Relaxed structures from a DFT study of interstitial O in InGaZnO4 (P2/m)

They can include metastable forms and reference structures, such as a clean host or a free molecule. Learned potentials proposed many of the starting structures, and made any amorphous part.

A periodic cell (Ga24In24O97Zn24, charge -2), relaxed in DD-r2SCAN (24.7% exact exchange):
169
Lattice="-9.4467 3.2725 -8.5453 -1.9887 -9.8174 8.5453 -7.7065 6.545 8.5453" pbc="T T T"
O -11.368 4.884 -5.333
O -8.599 3.27 -5.208
In -10.429 -0.045 -4.357
In -7.563 1.615 -4.304
In -10.425 3.215 -4.012
O -6.589 -0.025 -3.298
O -9.488 -1.681 -3.177
O -9.379 1.403 -3.235
O -12.402 3.272 -3.217
O -10.286 3.074 -1.62
Ga -9.494 -1.669 -1.258
Zn -12.377 0.009 -1.315
Zn -6.616 -0.027 -1.334
Ga -9.432 1.527 -1.297
Zn -6.715 3.318 -1.259
Ga -9.687 4.915 -1.286
Ga -3.782 1.647 -1.228
Zn -12.264 3.345 -1.159
Zn -12.303 6.507 -1.199
Ga -15.209 8.186 -1.179
O -10.41 -3.284 -1.001
O -10.401 -0.057 -1.015
O -4.666 -0.008 -1.023
O -7.668 -1.639 -0.926
O -13.389 1.63 -0.941
O -7.617 1.592 -0.922
O -13.482 4.936 -0.934
O -11.049 4.759 -0.042
O -9.509 1.732 0.827
O -9.488 -4.926 0.939
O -9.478 -1.628 0.936
O -3.748 1.632 0.919
O -15.233 4.894 0.919
O -15.239 8.221 0.922
O -12.482 -3.297 1.036
O -6.745 -3.266 1.028
O -3.766 -1.628 0.98
O -12.479 -0.024 1.033
O -6.758 -0.001 1.046
O -1.044 0.002 1.026
O -6.703 3.262 0.989
O -12.609 3.185 1.085
O -12.557 6.602 1.077
Ga -7.649 -4.898 1.245
Ga -13.373 -1.655 1.227
Ga -7.653 -1.632 1.226
Zn -10.49 0.053 1.249
Ga -13.426 1.581 1.24
Ga -7.669 1.654 1.192
Ga -13.357 4.901 1.15
Zn -10.504 -3.262 1.289
Zn -4.774 -3.256 1.325
Ga -1.949 -1.619 1.274
Zn -4.784 0.001 1.306
Zn -10.535 3.4 1.277
Zn -16.229 6.539 1.255
Zn -10.546 -6.534 1.37
O -9.287 4.955 1.728
O -7.657 1.653 3.117
O -13.375 4.902 3.126
O -7.664 -4.893 3.174
O -13.375 -1.641 3.157
O -7.649 -1.649 3.16
O -1.926 -1.608 3.212
O -10.519 0.032 3.218
O -13.406 1.598 3.178
O -10.607 3.203 3.246
O -7.295 4.916 3.219
O -16.225 6.496 3.212
O -10.613 6.649 3.234
O -13.402 8.242 3.168
O -10.536 -3.257 3.253
O -4.836 -3.268 3.299
O -4.825 0.009 3.28
O -16.251 3.235 3.271
O -4.764 3.248 3.302
In -9.498 4.933 3.935
In -9.561 -1.617 4.233
In -12.413 0.023 4.239
In -6.714 0.01 4.242
In -9.571 1.66 4.244
In -12.434 3.285 4.249
In -15.272 4.893 4.225
In -12.428 6.544 4.229
In -6.725 -6.536 4.31
In -9.587 -4.898 4.267
In -3.856 -4.911 4.283
In -6.722 -3.271 4.321
In -12.43 -3.248 4.283
In -15.264 -1.649 4.332
In -3.853 -1.63 4.299
In -15.27 1.627 4.313
In -3.831 1.627 4.325
In -6.661 3.262 4.315
O -8.599 0.028 5.243
O -8.615 3.334 5.179
O -2.877 -6.56 5.265
O -8.629 -6.517 5.311
O -14.299 -3.278 5.321
O -8.63 -3.27 5.299
O -2.863 -3.292 5.261
O -11.435 -1.547 5.317
O -14.283 -0.006 5.306
O -14.309 3.277 5.278
O -11.467 4.917 5.328
O -5.79 -8.167 5.396
O -5.767 -4.91 5.402
O -11.475 -4.816 5.364
O -5.789 -1.629 5.387
O -17.186 1.649 5.423
O -5.811 1.626 5.394
O -11.479 1.65 5.39
Zn -8.667 3.323 7.143
Zn -2.937 -6.563 7.239
Zn -8.632 0.026 7.219
Zn -14.349 3.273 7.249
Ga -11.467 4.925 7.223
Zn -8.667 6.533 7.179
Ga -5.782 -4.911 7.335
Zn -8.711 -3.301 7.286
Ga -5.773 -1.65 7.32
Ga -11.435 -1.522 7.251
Zn -14.343 -0.007 7.271
Ga -5.825 1.633 7.33
Ga -11.477 1.684 7.31
O -12.323 -3.062 7.378
Ga -17.21 1.623 7.353
O -6.692 -6.541 7.515
O -6.699 -3.29 7.476
O -18.137 0.006 7.486
O -6.694 -0.018 7.517
O -12.371 0.063 7.529
O -12.38 3.313 7.511
O -6.724 3.286 7.526
O -3.94 -8.196 7.582
O -3.942 -4.92 7.624
O -9.631 -1.589 7.613
O -15.375 1.643 7.637
O -9.639 1.677 7.612
O -9.669 4.914 7.635
O -15.367 -1.623 7.665
O -9.851 -4.907 7.766
O -5.798 -1.675 9.448
O -5.76 -4.912 9.47
O -8.696 -3.241 9.529
O -11.467 -1.648 9.503
O -11.474 1.654 9.467
O -14.447 0.027 9.589
O -8.75 0.013 9.583
O -8.765 3.293 9.631
Zn -12.508 -3.387 9.715
Ga -9.539 -4.897 9.842
Ga -15.383 -1.596 9.776
Ga -9.65 -1.633 9.783
Zn -6.776 -0.013 9.842
Ga -9.644 1.649 9.755
Ga -3.924 -8.202 9.855
Zn -6.75 -6.562 9.883
Zn -6.773 -3.288 9.906
Zn -12.47 -0.018 9.856
O -9.61 -1.654 11.712
O -9.656 1.609 11.691
O -12.543 0.026 11.831
O -6.764 -3.275 11.867
In -11.57 -1.641 12.793
In -8.696 -0.021 12.802
In -8.648 -3.269 12.909
O -10.609 -3.317 13.742
O -7.691 -4.922 14.01

A periodic cell (Ga24In24O97Zn24, charge +1, net moment 1 μB), relaxed in r2SCAN:
169
Lattice="-9.5138 3.2959 -8.5977 -2.0024 -9.8877 8.5977 -7.7605 6.5918 8.5977" pbc="T T T"
O -11.44 4.943 -5.365
O -8.618 3.311 -5.295
In -10.534 -0.01 -4.3
In -7.663 1.646 -4.299
In -10.518 3.285 -4.266
O -6.64 -0.027 -3.361
O -12.421 3.289 -3.266
O -9.573 -1.644 -3.18
O -9.562 1.635 -3.169
O -4.524 1.646 -3.243
Zn -6.655 0.022 -1.363
Zn -6.656 3.28 -1.354
Zn -12.457 -0.026 -1.293
Zn -12.45 3.273 -1.292
Zn -12.454 6.586 -1.318
Ga -9.554 -1.633 -1.232
Ga -9.547 1.646 -1.222
Ga -9.554 4.935 -1.217
Ga -15.35 8.239 -1.228
O -10.479 -3.276 -1.055
O -7.702 -1.606 -0.959
O -10.476 0.005 -1.027
O -4.694 0.033 -0.976
O -7.689 1.65 -0.96
O -10.467 3.29 -1.032
O -13.481 1.624 -0.931
O -13.484 4.945 -0.927
Ga -3.743 1.645 -0.83
O -9.587 -4.938 0.886
O -3.792 -1.656 0.938
O -9.533 -1.644 0.911
O -9.53 1.648 0.914
O -15.344 4.943 0.882
O -9.545 4.941 0.921
O -15.355 8.239 0.865
O -6.781 -3.263 0.983
O -12.547 -0.017 1.016
O -6.777 0.015 1.039
O -12.54 3.271 0.983
O -6.781 3.292 1.044
Ga -7.73 -4.896 1.148
O -12.521 -3.265 1.111
O -1.017 -0.041 1.111
O -3.758 1.643 1.09
Ga -13.488 4.905 1.143
O -12.569 6.572 1.078
Ga -7.691 -1.623 1.229
Ga -13.464 1.631 1.213
Ga -7.689 1.652 1.24
Zn -10.572 -6.593 1.321
Zn -10.557 -3.274 1.316
Zn -4.818 -3.286 1.323
Ga -13.46 -1.651 1.254
Ga -1.958 -1.653 1.267
Zn -10.565 0.002 1.294
Zn -10.568 3.288 1.302
Zn -16.357 6.589 1.295
Zn -4.825 -0.048 1.373
O -7.784 -4.826 3.096
O -13.54 4.834 3.088
O -13.563 8.241 3.067
O -1.969 -1.661 3.207
O -13.473 -1.638 3.195
O -7.704 -1.634 3.172
O -13.465 1.64 3.155
O -7.711 1.654 3.182
O -7.717 4.953 3.174
O -10.617 -3.274 3.299
O -4.872 -3.316 3.303
O -10.614 0.01 3.275
O -4.857 -0.012 3.329
O -16.379 3.288 3.266
O -10.631 3.313 3.284
O -4.862 3.293 3.326
O -16.393 6.587 3.274
O -10.645 6.631 3.269
In -6.869 -6.488 3.996
In -12.623 6.491 3.993
In -3.903 -4.965 4.319
In -9.676 -4.912 4.319
In -12.516 -3.281 4.313
In -6.769 -3.274 4.321
In -3.886 -1.665 4.333
In -15.391 -1.648 4.308
In -9.634 -1.632 4.295
In -12.516 0.003 4.286
In -6.766 0.006 4.316
In -15.395 1.644 4.275
In -3.882 1.642 4.325
In -9.642 1.658 4.291
In -12.527 3.274 4.311
In -6.773 3.299 4.316
In -15.433 4.923 4.29
In -9.657 4.958 4.307
O -8.638 -6.565 5.248
O -2.902 -6.631 5.275
O -14.418 -3.292 5.322
O -8.669 -3.281 5.32
O -2.915 -3.327 5.323
O -14.418 0.009 5.307
O -8.673 0.011 5.312
O -14.432 3.289 5.301
O -8.684 3.311 5.308
O -5.864 -5.011 5.377
O -11.575 -4.931 5.447
O -5.816 -1.654 5.434
O -11.568 -1.634 5.431
O -11.573 1.64 5.424
O -5.816 1.648 5.433
O -17.317 1.652 5.415
O -11.621 5.004 5.367
O -5.271 -8.241 5.813
Zn -2.927 -6.607 7.268
Ga -5.81 -4.981 7.331
Zn -8.694 -3.317 7.299
Zn -14.462 0.015 7.263
Zn -8.707 0.01 7.289
Zn -14.455 3.326 7.282
Zn -8.726 3.312 7.294
Ga -11.573 4.973 7.324
Zn -8.699 6.604 7.265
Ga -5.815 -1.668 7.373
Ga -11.571 -1.642 7.354
Ga -5.837 1.642 7.364
Ga -17.344 1.657 7.354
Ga -11.576 1.664 7.365
O -6.71 -3.333 7.545
O -18.254 0.01 7.53
O -12.472 3.324 7.526
O -6.749 3.293 7.542
O -6.697 -6.631 7.63
O -3.969 -4.985 7.643
O -12.482 -3.289 7.596
O -12.492 0.001 7.591
O -6.731 -0.02 7.555
O -9.734 4.978 7.638
O -9.704 -4.977 7.66
O -9.727 -1.655 7.676
O -15.474 -1.642 7.688
O -15.482 1.657 7.672
O -9.733 1.655 7.669
O -3.861 -8.239 7.873
O -5.783 -4.949 9.536
O -5.803 -1.658 9.511
O -11.575 1.661 9.513
O -8.779 -3.314 9.592
O -11.542 -1.643 9.566
O -8.796 0.013 9.597
O -8.818 3.301 9.618
Ga -15.5 -1.645 9.739
O -14.577 0.027 9.684
Ga -9.698 -4.954 9.828
Zn -12.576 -3.299 9.848
Ga -9.677 -1.653 9.768
Ga -9.723 1.649 9.821
Ga -3.853 -8.242 9.922
Zn -6.809 -3.311 9.899
Zn -12.584 0.007 9.852
Zn -6.827 -0.008 9.884
Zn -6.829 -6.55 9.967
O -9.616 -1.657 11.716
O -9.736 1.632 11.763
O -6.851 -3.309 11.881
O -12.65 -0.045 11.873
In -11.509 -1.652 12.694
In -8.734 -3.312 12.907
In -8.746 0.007 12.893
O -10.663 -3.268 13.87
O -7.802 -4.948 14.033

A periodic cell (Ga24In24O97Zn24), relaxed in r2SCAN:
169
Lattice="-9.5138 3.2959 -8.5977 -2.0024 -9.8877 8.5977 -7.7605 6.5918 8.5977" pbc="T T T"
O -11.449 4.945 -5.377
O -8.632 3.307 -5.305
In -10.534 -0.011 -4.291
In -7.664 1.647 -4.301
In -10.521 3.286 -4.28
O -6.703 -0.041 -3.342
O -4.514 1.644 -3.307
O -12.424 3.288 -3.273
O -9.572 -1.649 -3.177
O -9.573 1.638 -3.165
Zn -6.657 0.022 -1.368
Zn -6.659 3.278 -1.354
Zn -12.457 -0.025 -1.292
Zn -12.451 3.278 -1.298
Zn -12.452 6.586 -1.309
Ga -9.551 -1.636 -1.232
Ga -9.551 1.645 -1.224
Ga -9.557 4.938 -1.221
Ga -15.347 8.237 -1.233
O -10.469 -3.279 -1.035
O -10.476 0.001 -1.027
O -4.705 0.02 -0.96
O -10.471 3.291 -1.028
O -7.702 -1.614 -0.936
O -13.479 1.629 -0.93
O -7.697 1.646 -0.937
Ga -3.718 1.646 -0.931
O -13.484 4.94 -0.931
O -9.574 -4.944 0.903
O -3.79 -1.663 0.944
O -9.536 -1.64 0.922
O -9.541 1.648 0.919
O -15.335 4.947 0.891
O -9.55 4.944 0.923
O -15.357 8.232 0.854
O -6.784 -3.275 1.002
O -12.546 -0.007 1.022
O -3.75 1.644 1.031
O -12.545 3.28 0.996
O -6.785 3.29 1.049
O -12.56 6.58 1.042
O -12.517 -3.255 1.137
O -6.782 0.011 1.055
O -1.017 -0.049 1.124
Ga -7.72 -4.915 1.176
Ga -7.692 -1.629 1.226
Ga -13.463 1.638 1.221
Ga -7.694 1.65 1.23
Ga -13.48 4.921 1.166
Zn -10.572 -6.599 1.316
Zn -10.554 -3.279 1.314
Zn -4.818 -3.292 1.32
Ga -1.956 -1.657 1.264
Ga -13.457 -1.646 1.258
Zn -10.567 0.001 1.304
Zn -4.816 -0.031 1.336
Zn -10.57 3.293 1.303
Zn -16.356 6.59 1.297
O -7.757 -4.87 3.12
O -13.516 4.872 3.108
O -13.591 8.241 3.063
O -1.972 -1.669 3.206
O -13.472 -1.629 3.203
O -7.706 -1.643 3.174
O -13.464 1.643 3.163
O -7.715 1.653 3.178
O -7.711 4.946 3.167
O -10.613 -3.276 3.302
O -4.869 -3.315 3.301
O -10.616 0.008 3.285
O -4.854 -0.01 3.308
O -16.375 3.286 3.264
O -10.626 3.309 3.284
O -4.857 3.292 3.307
O -16.411 6.588 3.267
O -10.628 6.62 3.279
In -6.852 -6.524 4.109
In -12.607 6.525 4.097
In -3.899 -4.967 4.318
In -9.675 -4.922 4.31
In -12.517 -3.283 4.309
In -6.768 -3.285 4.314
In -3.887 -1.664 4.321
In -15.392 -1.65 4.308
In -9.634 -1.636 4.302
In -12.516 0.005 4.305
In -6.763 0.003 4.297
In -15.392 1.645 4.287
In -3.881 1.642 4.314
In -9.641 1.658 4.293
In -12.525 3.286 4.305
In -6.769 3.297 4.303
In -15.432 4.93 4.28
In -9.652 4.96 4.306
O -8.702 -6.552 5.272
O -2.864 -6.598 5.287
O -14.42 -3.296 5.321
O -8.665 -3.284 5.32
O -2.919 -3.322 5.325
O -14.421 0.008 5.317
O -8.665 0.01 5.31
O -14.43 3.292 5.301
O -8.678 3.308 5.306
O -5.848 -4.981 5.4
O -11.584 -4.932 5.442
O -5.816 -1.651 5.431
O -11.564 -1.638 5.436
O -11.571 1.648 5.425
O -5.815 1.643 5.424
O -17.314 1.653 5.415
O -11.608 4.976 5.387
O -5.183 -8.245 5.849
Zn -2.922 -6.602 7.265
Ga -5.807 -4.978 7.344
Zn -8.693 -3.316 7.297
Zn -14.462 0.012 7.284
Zn -8.706 0.006 7.287
Zn -14.456 3.322 7.283
Zn -8.724 3.311 7.292
Ga -11.573 4.972 7.334
Zn -8.695 6.603 7.263
Ga -5.813 -1.665 7.369
Ga -11.569 -1.644 7.367
Ga -5.83 1.643 7.358
Ga -17.337 1.656 7.356
Ga -11.577 1.66 7.368
O -18.244 0.01 7.536
O -12.476 3.318 7.542
O -6.746 3.287 7.533
O -6.706 -6.616 7.643
O -12.48 -3.293 7.586
O -6.711 -3.324 7.559
O -12.487 0.003 7.576
O -6.729 -0.016 7.56
O -9.732 4.976 7.647
O -9.709 -4.969 7.674
O -3.963 -4.981 7.662
O -9.719 -1.655 7.676
O -15.479 -1.646 7.677
O -15.481 1.662 7.672
O -9.731 1.651 7.666
O -3.811 -8.235 7.893
O -5.78 -4.941 9.547
O -5.8 -1.653 9.514
O -11.548 -1.643 9.536
O -11.572 1.652 9.513
O -8.782 -3.308 9.606
O -14.567 0.015 9.642
O -8.797 0.009 9.606
O -8.816 3.296 9.608
Ga -9.701 -4.955 9.822
Ga -9.689 -1.652 9.787
Ga -15.503 -1.648 9.755
Ga -9.722 1.648 9.822
Ga -3.857 -8.241 9.901
Zn -6.82 -6.568 9.934
Zn -12.576 -3.296 9.878
Zn -6.81 -3.306 9.898
Zn -12.584 0.002 9.884
Zn -6.824 -0.004 9.881
O -9.652 -1.655 11.731
O -9.73 1.641 11.759
O -6.847 -3.303 11.881
O -12.634 -0.033 11.884
In -11.543 -1.652 12.788
In -8.734 -3.309 12.894
In -8.745 0.006 12.882
O -10.625 -3.299 13.88
O -7.8 -4.952 14.024

A periodic cell (Ga24In24O97Zn24, charge -2), relaxed in r2SCAN:
169
Lattice="-9.5138 3.2959 -8.5977 -2.0024 -9.8877 8.5977 -7.7605 6.5918 8.5977" pbc="T T T"
O -11.448 4.916 -5.373
O -8.661 3.293 -5.244
In -10.503 -0.047 -4.388
In -7.615 1.626 -4.332
In -10.499 3.237 -4.033
O -6.635 -0.025 -3.31
O -9.441 1.404 -3.253
O -9.556 -1.693 -3.192
O -12.496 3.297 -3.23
O -10.36 3.094 -1.649
Ga -9.563 -1.679 -1.259
Zn -12.467 0.012 -1.321
Zn -6.664 -0.026 -1.338
Ga -9.5 1.538 -1.305
Zn -6.763 3.346 -1.265
Ga -9.755 4.949 -1.295
Ga -3.81 1.66 -1.23
Zn -12.348 3.369 -1.165
Zn -12.396 6.559 -1.213
Ga -15.319 8.246 -1.182
O -10.489 -3.308 -1
O -10.482 -0.055 -1.014
O -4.704 -0.007 -1.024
O -7.719 -1.651 -0.93
O -13.48 1.645 -0.943
O -7.667 1.605 -0.925
O -13.572 4.975 -0.939
O -11.124 4.776 -0.045
O -9.581 1.748 0.827
O -9.558 -4.964 0.943
O -9.547 -1.639 0.936
O -3.78 1.644 0.923
O -15.345 4.928 0.922
O -15.348 8.279 0.928
O -12.565 -3.319 1.038
O -6.786 -3.29 1.029
O -3.795 -1.639 0.974
O -12.562 -0.021 1.034
O -6.801 -0.001 1.047
O -1.045 0.001 1.026
O -6.748 3.289 0.989
O -12.697 3.209 1.093
O -12.638 6.646 1.078
Ga -7.7 -4.935 1.248
Ga -13.467 -1.665 1.229
Ga -7.706 -1.644 1.229
Ga -13.521 1.593 1.245
Ga -7.724 1.666 1.195
Ga -13.455 4.936 1.161
Zn -10.577 -3.286 1.292
Zn -4.806 -3.278 1.33
Ga -1.961 -1.631 1.277
Zn -4.818 0 1.309
Zn -10.563 0.055 1.254
Zn -10.607 3.423 1.285
Zn -16.344 6.584 1.259
Zn -10.62 -6.582 1.378
O -9.357 4.997 1.736
O -7.713 1.665 3.132
O -13.469 4.938 3.146
O -7.716 -4.929 3.19
O -7.704 -1.662 3.175
O -13.471 -1.65 3.171
O -1.941 -1.619 3.228
O -10.593 0.031 3.231
O -13.501 1.61 3.196
O -7.349 4.951 3.238
O -16.336 6.541 3.223
O -10.689 6.7 3.246
O -13.494 8.3 3.186
O -10.608 -3.281 3.264
O -4.869 -3.292 3.312
O -4.859 0.008 3.29
O -10.681 3.225 3.259
O -16.364 3.258 3.286
O -4.799 3.272 3.314
In -9.567 4.97 3.964
In -6.771 -6.583 4.338
In -9.653 -4.933 4.292
In -3.883 -4.945 4.31
In -12.519 -3.272 4.298
In -6.769 -3.294 4.347
In -9.63 -1.63 4.26
In -3.88 -1.642 4.324
In -12.5 0.022 4.267
In -6.762 0.01 4.265
In -15.377 1.639 4.34
In -3.857 1.638 4.344
In -9.638 1.671 4.271
In -12.52 3.308 4.278
In -6.709 3.285 4.342
In -15.38 4.928 4.256
In -12.514 6.591 4.262
In -15.373 -1.661 4.356
O -8.676 3.357 5.218
O -8.69 -6.564 5.35
O -2.897 -6.607 5.306
O -8.691 -3.294 5.337
O -2.882 -3.315 5.3
O -14.384 -0.007 5.346
O -8.66 0.027 5.282
O -14.41 3.3 5.318
O -5.827 -8.225 5.435
O -5.806 -4.945 5.438
O -11.555 -4.843 5.397
O -14.4 -3.301 5.356
O -11.518 -1.563 5.354
O -5.829 -1.64 5.422
O -5.85 1.636 5.429
O -11.558 1.661 5.426
O -11.54 4.952 5.366
O -17.306 1.662 5.462
Zn -8.728 3.345 7.189
Zn -8.728 6.58 7.229
Zn -2.958 -6.609 7.288
Zn -8.772 -3.327 7.332
Ga -11.519 -1.535 7.302
Zn -14.445 -0.007 7.318
Zn -8.693 0.024 7.267
Zn -14.45 3.296 7.297
Ga -11.547 4.96 7.277
Ga -5.824 -4.944 7.384
O -12.42 -3.085 7.44
Ga -5.814 -1.661 7.367
Ga -17.332 1.634 7.404
Ga -5.865 1.644 7.378
Ga -11.559 1.694 7.359
O -6.751 -3.312 7.524
O -18.271 0.006 7.536
O -3.964 -8.254 7.641
O -6.744 -6.586 7.567
O -6.746 -0.018 7.567
O -12.464 0.063 7.58
O -12.472 3.335 7.562
O -6.777 3.309 7.579
O -3.966 -4.954 7.674
O -15.473 -1.633 7.714
O -9.697 -1.603 7.661
O -15.48 1.655 7.688
O -9.703 1.688 7.662
O -9.731 4.948 7.686
O -9.919 -4.941 7.813
O -5.805 -4.945 9.525
O -5.843 -1.686 9.504
O -11.557 1.667 9.522
O -8.753 -3.264 9.581
O -11.549 -1.657 9.559
O -14.541 0.026 9.642
O -8.805 0.013 9.637
O -8.822 3.316 9.689
Zn -12.595 -3.409 9.77
Ga -15.489 -1.61 9.834
Ga -9.717 -1.643 9.84
Ga -9.71 1.661 9.811
Ga -3.95 -8.261 9.904
Zn -6.798 -6.607 9.939
Ga -9.608 -4.93 9.901
Zn -12.555 -0.016 9.915
Zn -6.824 -0.013 9.902
Zn -6.822 -3.311 9.965
O -9.677 -1.667 11.782
O -9.726 1.617 11.76
O -6.813 -3.298 11.935
O -12.63 0.027 11.898
In -11.65 -1.651 12.871
In -8.757 -0.021 12.882
In -8.71 -3.293 12.992
O -10.686 -3.339 13.837
O -7.745 -4.958 14.099
